Relaxed structures: Fm-3m NiSi2(111) on P63/mmc WSe2(0001)

3 cells of NiSi2(111) on 4 of WSe2(0001), with [11-2] along [11-20]; the film is strained by +0.2% and +0.2% in the plane and +0.0% along its normal. The learned potential PET-MAD placed the film on the substrate, for up to three pairs of terminations. DFT then relaxed up to 6 Å on each side of the interface, with the rest of the substrate held and the rest of the film rigid, and the same atoms of each slab alone.

The interface (12 Ni, 32 Se, 24 Si and 16 W atoms), relaxed in r2SCAN+rVV10:
84
Lattice="6.5986 0 0 -3.2993 5.7146 0 0 0 50.4" pbc="T T F"
Se 1.656 0.946 6.767
Se 4.955 0.946 6.767
Se 0.006 3.803 6.767
Se 3.306 3.803 6.767
W 0.004 1.898 8.431
W 3.303 1.898 8.431
W -1.646 4.755 8.431
W 1.653 4.755 8.431
Se 1.653 0.945 10.091
Se 4.953 0.945 10.091
Se 0.004 3.803 10.091
Se 3.303 3.803 10.091
Se 0 1.905 13.407
Se 3.299 1.905 13.407
Se -1.65 4.762 13.407
Se 1.65 4.762 13.407
W 1.65 0.952 15.074
W 4.949 0.952 15.074
W 0 3.81 15.074
W 3.299 3.81 15.074
Se 0 1.905 16.74
Se 3.299 1.905 16.74
Se -1.65 4.762 16.74
Se 1.65 4.762 16.74
Se 1.65 0.952 19.949
Se 4.949 0.952 19.949
Se 0 3.81 19.949
Se 3.299 3.81 19.949
W 0 1.905 21.615
W 3.299 1.905 21.615
W -1.65 4.762 21.615
W 1.65 4.762 21.615
Se 1.65 0.952 23.282
Se 4.949 0.952 23.282
Se 0 3.81 23.282
Se 3.299 3.81 23.282
Se -0.011 1.924 26.511
Se 3.293 1.921 26.506
Se -1.652 4.783 26.511
Se 1.645 4.773 26.51
W 1.641 0.977 28.174
W 4.939 0.963 28.173
W -0.005 3.827 28.18
W 3.3 3.825 28.173
Se -0.016 1.922 29.844
Se 3.294 1.921 29.837
Se -1.654 4.787 29.842
Se 1.651 4.771 29.846
Si 4.333 0.217 32.981
Si 1.023 2.132 32.986
Si -2.267 4.04 32.989
Ni -0.069 0.224 33.724
Ni 3.228 2.132 33.71
Ni -0.071 4.032 33.723
Si 2.131 0.224 34.412
Si -1.171 2.126 34.412
Si 2.127 4.035 34.418
Si -0.069 0.225 35.996
Si 3.229 2.131 35.988
Si -0.07 4.035 35.995
Ni 2.129 0.223 36.781
Ni -1.172 2.127 36.781
Ni 2.128 4.032 36.784
Si 4.327 0.221 37.551
Si 1.028 2.126 37.551
Si -2.271 4.031 37.551
Si 2.13 0.226 39.118
Si -1.169 2.131 39.118
Si 2.13 4.035 39.118
Ni 4.329 0.227 39.864
Ni 1.029 2.132 39.864
Ni -2.27 4.037 39.864
Si -0.069 0.226 40.656
Si 3.23 2.131 40.656
Si -0.069 4.036 40.656
Si 4.327 0.231 42.227
Si 1.028 2.135 42.227
Si -2.272 4.04 42.227
Ni -0.073 0.232 42.942
Ni 3.227 2.136 42.942
Ni -0.073 4.041 42.942
Si 2.128 0.232 43.701
Si -1.171 2.137 43.701
Si 2.128 4.042 43.701

The strained slab of Fm-3m NiSi2(111) alone (12 Ni and 24 Si atoms), relaxed in r2SCAN+rVV10:
36
Lattice="6.5986 0 0 -3.2993 5.7146 0 0 0 24" pbc="T T F"
Si 4.327 0.223 6.66
Si 1.027 2.128 6.659
Si -2.272 4.033 6.66
Ni -0.072 0.224 7.381
Ni 3.227 2.129 7.381
Ni -0.072 4.034 7.381
Si 2.127 0.223 8.082
Si -1.172 2.128 8.082
Si 2.127 4.033 8.082
Si -0.071 0.225 9.66
Si 3.228 2.13 9.66
Si -0.071 4.035 9.66
Ni 2.127 0.223 10.443
Ni -1.172 2.127 10.443
Ni 2.127 4.032 10.443
Si 4.325 0.221 11.216
Si 1.026 2.126 11.216
Si -2.273 4.031 11.216
Si 2.128 0.225 12.78
Si -1.171 2.13 12.78
Si 2.128 4.035 12.78
Ni 4.327 0.226 13.526
Ni 1.027 2.131 13.526
Ni -2.272 4.036 13.526
Si -0.071 0.225 14.319
Si 3.228 2.13 14.319
Si -0.071 4.035 14.319
Si 4.325 0.23 15.89
Si 1.026 2.135 15.89
Si -2.273 4.04 15.89
Ni -0.075 0.231 16.605
Ni 3.225 2.136 16.605
Ni -0.075 4.04 16.605
Si 2.126 0.232 17.363
Si -1.173 2.136 17.363
Si 2.126 4.041 17.363
